Relaxed structures from a DFT study of the reaction O-SiMe2(NMe2)* + OH → O-SiMe2(NMeCH2)* + H2O (hydrogen abstraction by a radical; following O-H* + SiMe2(NMe2)2 → O-SiMe2(NMe2)* + HNMe2; the grafted Si is bonded to one O of the surface) on α-cristobalite SiO2(101) with 4.9 single silanols per nm²

They can include metastable forms and reference structures, such as a clean host or a free molecule. Learned potentials proposed many of the starting structures, and made any amorphous part.

A slab (C4H26NO64Si33, net moment 1 μB), relaxed in r2SCAN+rVV10 with the first 40 atoms held:
128
Lattice="12.8567 0 0 -2.0524 12.6918 0 0 0 27.5" pbc="T T F"
H 7.08 2.814 6
H 3.353 5.987 6
H -0.375 9.16 6
H 8.755 12.333 6
H 1.73 0.184 6.474
H 10.859 3.357 6.474
H 7.132 6.53 6.474
H 3.405 9.703 6.474
O 5.86 1.102 7.332
O 2.133 4.275 7.332
O 11.262 7.448 7.332
O 7.535 10.621 7.332
Si 6.589 2.542 7.355
Si 2.862 5.715 7.355
Si -0.866 8.888 7.355
Si 8.264 12.061 7.355
Si 2.254 0.294 7.843
O 9.266 0.518 7.774
Si 11.383 3.467 7.843
O 5.539 3.691 7.774
Si 7.656 6.64 7.843
O 1.812 6.864 7.774
Si 3.929 9.813 7.843
O 10.942 10.037 7.774
O 0 2.816 7.898
O 9.129 5.989 7.898
O 5.402 9.162 7.898
O 1.675 12.335 7.898
Si 5.232 0.017 8.345
O 2.383 1.84 8.29
Si 1.505 3.19 8.345
O 11.512 5.013 8.29
Si 10.634 6.363 8.345
O 7.785 8.186 8.29
Si 6.907 9.536 8.345
O 4.058 11.358 8.29
O 7.806 2.577 8.414
O 4.078 5.75 8.414
O 0.351 8.923 8.414
O 9.48 12.096 8.414
Si 9.107 1.721 8.849
O 10.408 2.677 8.863
Si 5.377 4.889 8.854
O 6.678 5.847 8.865
Si 1.651 8.068 8.861
O 2.956 9.019 8.863
Si 10.776 11.238 8.85
O -0.774 12.189 8.866
O 5.278 0.654 9.823
O 1.532 3.826 9.827
O 10.66 7.006 9.823
O 6.909 10.163 9.832
O 8.927 1.15 10.348
O 5.184 4.286 10.341
O 10.533 10.673 10.343
O 1.466 7.547 10.384
O 0.072 2.161 11.238
O 9.168 5.361 11.222
O 1.771 11.65 11.197
Si 4.594 0.382 11.252
Si 0.868 3.573 11.269
Si 9.977 6.764 11.258
O 5.478 8.526 11.313
Si 6.26 9.944 11.29
O 3.554 1.581 11.561
O -0.14 4.788 11.608
O 8.972 7.979 11.596
O 5.259 11.166 11.62
Si 9.4 1.384 11.878
Si 5.647 4.493 11.88
Si 1.918 7.737 11.932
Si 11.048 10.865 11.864
O -0.334 10.239 12.012
O 10.861 0.758 12.146
O 7.129 3.907 12.137
O 9.531 2.953 12.238
O 5.74 6.062 12.232
O 3.386 7.124 12.182
O -1.677 12.427 12.261
O 5.733 0.414 12.4
Si 12.412 1.12 12.376
O 2.026 3.566 12.4
Si 8.67 4.313 12.361
O 11.132 6.757 12.391
Si 4.946 7.455 12.415
O 2.014 9.29 12.387
O 7.443 9.977 12.393
Si 1.18 10.676 12.359
Si 3.343 2.68 12.732
Si -0.395 5.909 12.75
O 8.329 0.639 12.827
O 4.61 3.684 12.828
Si 8.747 9.095 12.75
O 10.029 10.078 12.845
Si 5.037 12.292 12.761
O 0.86 6.923 12.852
O 1.247 11.512 13.747
O -0.213 1.804 13.84
O 8.896 4.999 13.826
O 5.18 8.036 13.911
H 3.171 0.933 14.1
O 3.041 1.895 14.13
H 0.691 1.759 14.18
H 9.805 4.968 14.155
O -0.745 5.18 14.166
H 6.095 8.206 14.173
O 8.395 8.364 14.163
O 4.862 11.574 14.186
H -0.387 4.296 14.306
H 8.715 7.463 14.286
H 1.897 11.317 14.47
H 3.554 9.27 15.084
H 5.418 1.409 15.401
H 1.866 9.232 15.619
H 7.155 1.517 15.677
Si 4.41 11.874 15.735
C 2.868 9.594 15.865
N 2.853 11.064 15.948
C 6.243 1.002 15.991
H 5.816 10.048 16.594
H 6.646 11.597 16.716
H 3.173 9.146 16.816
C 5.68 11.104 16.838
C 1.956 11.582 16.884
H 6.068 1.253 17.039
H 1.894 12.654 16.994
H 1.133 10.954 17.196
H 5.391 11.175 17.889
